Relaxed surfaces of SrYLiS3 (Pnma)

Miller indices refer to the conventional cell with roughly a = 10.3 Å, b = 4.0 Å, c = 13.2 Å. A slab's termination, or an adsorbate's site, needn't be the most stable one. Unless it was free, the lattice is the bulk crystal's, which may come from another functional.

A (101) slab (8 Li, 24 S, 8 Sr and 8 Y atoms), relaxed in r2SCAN:
48
Lattice="3.9997 0 0 0 16.595 0 0 0 31.6385" pbc="T T F"
Li 3 15.028 7.468
S 1 13.881 8.288
S 3 0.69 8.447
S 1 9.363 9.045
S 1 5.696 9.54
Y 3 7.616 9.591
Sr 3 12.265 9.75
Y 1 16.121 9.803
Sr 3 3.462 9.917
S 1 1.873 11.377
Li 1 9.458 11.363
S 3 15.098 11.536
S 1 11.722 12.018
Li 3 0.78 12.114
S 3 8.35 12.211
S 3 4.557 13.392
Y 3 10.797 13.6
Y 1 2.713 13.924
Sr 1 15.098 13.897
Sr 1 6.882 13.982
S 3 0.909 14.485
S 3 13.108 15.07
S 1 9.796 15.23
Li 3 4.519 15.763
Li 1 12.076 15.875
S 3 6.799 16.409
S 1 3.487 16.569
S 1 15.686 17.153
Sr 3 1.497 17.742
Sr 3 9.713 17.656
Y 3 13.882 17.714
Y 1 5.798 18.039
S 1 12.038 18.247
S 1 8.244 19.428
Li 1 15.815 19.524
S 3 4.873 19.62
S 1 1.497 20.102
Li 3 7.137 20.275
S 3 14.722 20.262
Sr 1 13.133 21.721
Y 3 0.474 21.836
Sr 1 4.33 21.889
Y 1 8.979 22.048
S 3 10.899 22.099
S 3 7.232 22.593
S 1 15.905 23.191
S 3 2.714 23.35
Li 1 1.567 24.171

A (101) slab (8 Li, 24 S, 8 Sr and 8 Y atoms), relaxed in r2SCAN with the first 26 atoms held:
48
Lattice="3.9997 0 0 0 16.595 0 0 0 32.2688" pbc="T T F"
Li 1 5.629 12.117
Li 3 14.642 12.061
S 3 0.312 12.712
S 1 13.595 12.83
S 1 9.189 13.439
Sr 3 3.245 13.878
Sr 3 11.568 13.857
Y 3 7.362 14.048
Y 1 15.907 14.359
S 1 5.573 14.466
S 1 1.794 15.626
Li 1 9.323 15.791
S 3 15.104 16.011
S 1 11.626 16.258
Li 3 0.812 16.477
S 3 8.341 16.643
S 3 4.562 17.803
Y 3 10.823 17.909
Y 1 2.774 18.22
Sr 1 6.89 18.391
Sr 1 15.162 18.411
S 3 0.946 18.83
S 3 13.136 19.439
S 1 9.824 19.557
Li 3 4.507 20.152
Li 1 12.088 20.208
Li 1 3.091 7.61
S 1 5.433 8.41
S 3 2.02 8.515
S 3 14.575 9.693
Y 3 4.401 9.776
Sr 1 0.688 10.238
Y 1 12.874 10.231
S 3 10.953 10.39
Sr 1 8.631 10.475
S 3 6.758 11.409
S 1 3.381 11.57
S 3 6.755 20.699
S 1 3.378 20.86
Sr 3 1.505 21.794
S 1 15.777 21.878
Sr 3 9.447 22.031
Y 3 13.857 22.037
Y 1 5.734 22.493
S 1 12.156 22.575
S 1 8.115 23.754
S 3 4.702 23.859
Li 3 7.045 24.659

A (301) slab (16 Li, 48 S, 16 Sr and 16 Y atoms), relaxed in r2SCAN with the first 34 atoms held:
96
Lattice="3.9997 0 0 0 40.2611 0 0 0 28.5037" pbc="T T F"
Y 1 15.86 11.905
S 3 17.666 12.241
Li 1 22.834 12.313
S 1 3.474 12.471
S 3 31.016 12.542
S 1 34.311 12.627
S 3 21.592 12.698
Li 3 2.232 12.856
S 1 7.4 12.927
Y 3 9.205 13.264
S 1 11.124 13.44
Y 1 29.438 13.648
Sr 1 19.561 13.715
S 1 24.755 13.666
Sr 1 39.66 13.724
S 3 37.392 13.85
Li 1 36.123 14.133
Li 3 16.671 14.37
S 1 15.402 14.653
Sr 3 13.134 14.78
S 3 28.039 14.838
Sr 3 33.233 14.788
Y 3 23.356 14.855
S 3 1.409 15.063
Y 1 3.327 15.24
S 3 5.133 15.577
Li 1 10.301 15.648
S 1 31.202 15.806
S 3 18.483 15.877
S 3 9.059 16.033
S 1 21.779 15.962
Li 3 29.96 16.191
S 1 35.128 16.262
Y 3 36.934 16.599
Li 3 1.978 7.555
S 1 8.208 7.84
S 1 0.586 7.902
Y 3 9.792 8.001
S 3 12.327 8.293
S 3 26.565 8.467
Y 1 28.225 8.668
Li 1 35.134 8.808
S 3 30.197 8.86
Li 3 14.592 9.01
Sr 3 39.027 9.065
S 1 16.021 9.207
Sr 3 18.096 9.242
S 1 20.208 9.278
S 3 3.638 9.353
S 3 34.068 9.352
Y 3 21.938 9.995
S 1 23.687 10.14
Y 1 2.057 10.157
S 1 37.183 10.153
Li 1 8.449 10.294
Sr 1 31.994 10.298
Sr 1 12.094 10.512
S 3 9.674 10.646
Li 3 29.227 10.996
S 3 0.424 11.41
Sr 3 25.742 11.391
S 1 27.977 11.364
Y 3 35.716 11.426
Sr 3 5.45 11.785
S 3 13.993 11.763
Sr 1 7.083 16.718
S 1 38.801 16.74
S 1 12.109 17.094
Y 1 17.078 17.078
S 3 24.817 17.14
Sr 1 27.052 17.113
Li 1 23.567 17.508
S 1 2.859 17.858
Sr 3 0.439 17.992
Li 3 4.084 18.21
Sr 3 20.8 18.206
Y 3 10.476 18.347
S 3 15.611 18.351
S 3 29.107 18.364
Y 1 30.856 18.509
S 1 8.895 19.151
S 1 18.726 19.152
S 3 32.586 19.225
Sr 1 34.698 19.261
S 3 36.773 19.297
Sr 1 13.767 19.438
Li 1 38.202 19.494
S 1 22.597 19.643
Li 3 17.66 19.696
Y 3 24.569 19.836
S 1 26.229 20.037
S 1 0.205 20.21
Y 1 2.741 20.503
S 3 11.947 20.601
S 3 4.325 20.663
Li 1 10.555 20.948

A (012) slab (16 Li, 48 S, 16 Sr and 16 Y atoms), relaxed in r2SCAN:
96
Lattice="10.3536 0 0 0 15.2376 0 0 0 30.4068" pbc="T T F"
Li 7.927 13.434 7.708
S 10.055 14.268 8.425
S 5.931 14.403 8.507
S 7.905 11.116 8.734
Sr 2.319 0.069 9.275
Li 7.555 4.7 9.422
Y 0.116 11.852 9.384
Sr 7.541 8.231 9.517
Y 5.405 12.107 9.502
S 2.726 12.595 9.79
S 5.623 5.796 10.102
S 0.834 9.295 10.052
S 9.342 5.913 10.206
S 4.817 9.441 10.156
S 7.625 2.611 10.441
Li 2.772 10.459 10.69
Sr 8.018 14.916 10.684
Sr 2.963 7.116 10.878
Y 5.065 3.369 11.049
Y 10.108 3.621 11.169
Li 7.941 11.197 11.166
S 2.451 4.161 11.292
S 4.23 0.799 11.592
S 0.473 0.919 11.643
S 9.874 12.325 11.903
S 6.141 12.464 11.992
S 7.901 9.045 12.256
Li 2.396 2.02 12.368
Y 0.193 9.691 12.617
Sr 2.314 13.577 12.641
Sr 7.464 6.102 12.691
Li 7.592 2.533 12.818
Y 5.344 9.971 12.778
S 2.717 10.655 13.182
S 0.966 7.245 13.472
S 4.692 7.378 13.54
S 5.661 3.694 13.579
S 7.632 0.357 13.746
S 9.394 3.815 13.665
Y 4.994 1.04 14.22
Sr 2.832 4.974 14.271
Li 2.771 8.519 14.256
Sr 8.064 12.673 14.348
Y 10.176 1.272 14.354
Li 7.95 9.074 14.606
S 2.453 2.026 14.789
S 4.217 13.83 15.035
S 0.478 13.954 15.115
S 9.876 10.222 15.291
S 6.137 10.346 15.372
S 7.9 6.912 15.617
Li 2.404 15.102 15.801
Sr 7.522 3.964 16.136
Y 0.178 7.667 16.052
Sr 2.289 11.503 16.059
Li 7.583 0.419 16.151
Y 5.359 7.898 16.187
S 0.96 5.123 16.742
S 2.722 8.581 16.661
S 4.693 5.245 16.828
S 5.662 1.561 16.867
S 9.388 1.694 16.935
S 7.637 13.521 17.225
Li 2.762 6.406 17.589
Y 5.01 14.205 17.629
Sr 2.89 2.836 17.716
Sr 8.039 10.6 17.766
Y 10.16 14.485 17.79
Li 7.958 6.919 18.039
S 2.453 15.132 18.151
S 4.212 11.713 18.415
S 0.48 11.851 18.504
S 9.881 8.019 18.764
S 6.124 8.14 18.815
S 7.903 4.777 19.115
Y 0.246 5.318 19.238
Li 2.413 12.979 19.24
Y 5.289 5.569 19.358
Sr 7.39 1.822 19.529
Sr 2.335 9.26 19.723
Li 7.581 13.717 19.717
S 2.728 6.328 19.966
S 1.012 3.026 20.201
S 4.73 3.143 20.305
S 5.537 14.735 20.251
S 9.52 14.881 20.354
S 7.627 11.581 20.617
Sr 2.813 0.707 20.89
Y 4.948 12.069 20.904
Li 2.799 4.239 20.985
Y 10.238 12.324 21.022
Sr 8.035 8.87 21.132
S 2.448 13.06 21.673
S 4.423 9.773 21.899
S 0.299 9.908 21.982
Li 2.427 10.742 22.699
